Relaxed structures: β-Al0.5In0.25Ga1.25O3/β-Al1.5In0.5O3 on β-Ga2O3(010)

Each layer is strained to the substrate's lattice, and an alloy is one ordered cell. In a superlattice, the layers' middles were held while the interfaces relaxed.

A superlattice of the two layers (Al28Ga17In11O84), relaxed in r2SCAN:
140
Lattice="5.809 0 0 -2.9251 11.8998 0 0 0 21.3748" pbc="T T T"
In -0.07 7.883 0.032
O 2.729 10.088 0.006
O 4.305 0.009 1.528
Al 1.305 1.75 1.522
O 1.46 3.72 1.533
O 4.317 3.902 1.515
Ga 0.019 4.869 1.523
Al 1.547 10.097 1.525
O -1.456 11.81 1.481
Ga 2.896 7.151 1.557
O 1.366 8.176 1.609
O -1.331 8.013 1.679
O 0.085 5.952 3.026
Ga -1.484 10.822 3.04
Ga 4.331 1 3.065
O 0.177 1.799 3.052
O 2.674 1.871 3.063
In 2.957 4.021 3.063
O 2.841 6.134 3.078
Ga -0.049 7.934 3.098
O 0.158 9.914 3.068
O 2.672 10.011 3.065
Al 1.295 1.771 4.582
O 1.455 3.748 4.582
O 4.354 3.93 4.582
Ga 0.035 4.939 4.582
Ga 2.918 7.194 4.582
O -1.253 7.994 4.582
O 1.321 8.135 4.582
Al 1.508 10.041 4.582
O -1.465 11.826 4.582
O 1.372 11.865 4.582
Ga 4.323 0.992 6.109
O 0.168 1.797 6.109
O 2.676 1.886 6.109
In 2.962 4.047 6.109
O 0.102 5.971 6.109
O 2.878 6.172 6.109
Ga -0.058 7.922 6.109
O 0.15 9.896 6.109
O 2.669 9.965 6.109
Ga -1.497 10.806 6.109
Al 1.293 1.769 7.632
O 1.452 3.748 7.634
O 4.357 3.942 7.635
Ga 2.921 7.182 7.636
O -1.246 7.967 7.622
O 1.329 8.135 7.638
Al 1.51 10.061 7.643
O -1.461 11.831 7.635
O 1.368 11.881 7.639
Ga 0.038 4.955 7.666
O 2.84 6.132 9.14
Ga -0.038 7.923 9.121
O 0.159 9.92 9.15
Ga 4.331 0.993 9.175
O 0.178 1.792 9.169
O 2.677 1.878 9.167
In 2.959 4.018 9.161
O 2.666 10.038 9.16
Ga -1.481 10.829 9.179
O 0.095 5.916 9.259
O -1.326 8.018 10.534
O 1.373 8.181 10.604
O 4.308 0.039 10.746
Al 1.301 1.753 10.705
O 1.418 3.742 10.689
O 4.348 3.984 10.69
Al 0.03 4.854 10.698
Ga 2.903 7.15 10.662
Al 1.543 10.111 10.702
O -1.449 11.812 10.739
Al 4.334 1.007 12.229
O 0.143 1.763 12.22
O 2.732 1.87 12.204
In 2.937 4.041 12.21
O 0.096 5.716 12.248
In -0.056 7.858 12.18
O 0.146 10.024 12.222
O 2.731 10.087 12.213
Al -1.468 10.866 12.232
O 2.837 6.204 12.256
O 4.318 0.098 13.746
Al 1.3 1.734 13.743
O 1.417 3.697 13.74
O 4.315 3.936 13.749
O -1.423 7.975 13.733
O 1.46 8.198 13.735
Al 1.569 10.154 13.747
O -1.441 11.792 13.742
Al 0.01 4.776 13.751
Al 2.879 7.139 13.759
Al 4.338 1.009 15.27
O 0.153 1.749 15.27
O 2.728 1.858 15.27
In 2.916 4.031 15.27
O 0.086 5.696 15.27
O 2.798 6.204 15.27
In -0.032 7.869 15.27
O 0.156 10.042 15.27
O 2.731 10.15 15.27
Al -1.454 10.89 15.27
O 4.317 0.108 16.796
Al 1.305 1.728 16.796
O 1.409 3.698 16.796
O 4.307 3.95 16.796
Al 0.005 4.781 16.796
Al 2.879 7.119 16.796
O -1.423 7.95 16.796
O 1.475 8.202 16.796
Al 1.579 10.171 16.796
O -1.433 11.792 16.796
Al 4.34 1.017 18.308
O 0.153 1.758 18.318
O 2.728 1.858 18.325
In 2.918 4.037 18.319
O 0.081 5.703 18.305
O 2.803 6.21 18.322
In -0.04 7.868 18.329
O 0.155 10.034 18.308
O 2.737 10.127 18.312
Al -1.454 10.88 18.317
O 4.32 0.061 19.791
Al 1.313 1.734 19.835
O 1.417 3.71 19.833
O 4.316 3.928 19.838
Al 0.005 4.775 19.816
Al 2.876 7.143 19.833
Al 1.58 10.139 19.836
O -1.448 11.787 19.842
O -1.438 7.998 19.855
O 1.456 8.199 19.856
O 0.093 5.759 21.28
O 2.843 6.206 21.336
Ga 4.33 1.014 21.363
O 0.183 1.798 21.367
O 2.674 1.884 21.368
In 2.926 4.05 21.365
O 0.145 10.033 21.37
Al -1.47 10.871 21.358
